Relaxed structures from a DFT study of the gas-phase abstraction CuI + SiH3 → Cu + SiH3I

They can include metastable forms and fragments. Learned potentials proposed many of the starting structures.

The reactants' complex (1 Cu, 3 H, 1 I and 1 Si atoms, doublet), relaxed in ωB97X-D3(BJ):
6
pbc="F F F"
Cu 1.59 0.246 -0.323
I 2.284 -1.809 -1.334
Si -0.628 0.373 0.317
H -0.871 -0.678 1.334
H -0.911 1.719 0.894
H -1.466 0.149 -0.887
